Relaxed crystal structures

LiBiS2 (C2/m), relaxed in r2SCAN+rVV10:
{"group": "C2/m", "cell": {"a": 6.742, "b": 11.833, "c": 6.805, "beta": 109.42}, "sites": [["Bi", "2a", 0, 0, 0], ["Bi", "4h", 0, 0.1649, 0.5], ["Li", "4g", 0, 0.3196, 0], ["Li", "2d", 0, 0.5, 0.5], ["S", "4i", 0.2587, 0, 0.7498], ["S", "8j", 0.2535, 0.1661, 0.2448]]}

Li3Bi3Se2S4 (C2/m), relaxed in r2SCAN+rVV10:
{"group": "C2/m", "cell": {"a": 6.85, "b": 11.96, "c": 6.915, "beta": 110.15}, "sites": [["Bi", "2a", 0, 0, 0], ["Bi", "4h", 0, 0.1678, 0.5], ["Li", "4g", 0, 0.309, 0], ["Li", "2d", 0, 0.5, 0.5], ["Se", "4i", 0.2724, 0, 0.7565], ["S", "8j", 0.2475, 0.1659, 0.2467]]}

Bi2SnS4 (R-3m), relaxed in r2SCAN+rVV10:
{"group": "R-3m", "cell": {"a": 4.036, "c": 38.137}, "sites": [["Sn", "3a", 0, 0, 0], ["Bi", "6c", 0, 0, 0.4269], ["S", "6c", 0, 0, 0.1305], ["S", "6c", 0, 0, 0.2891]]}
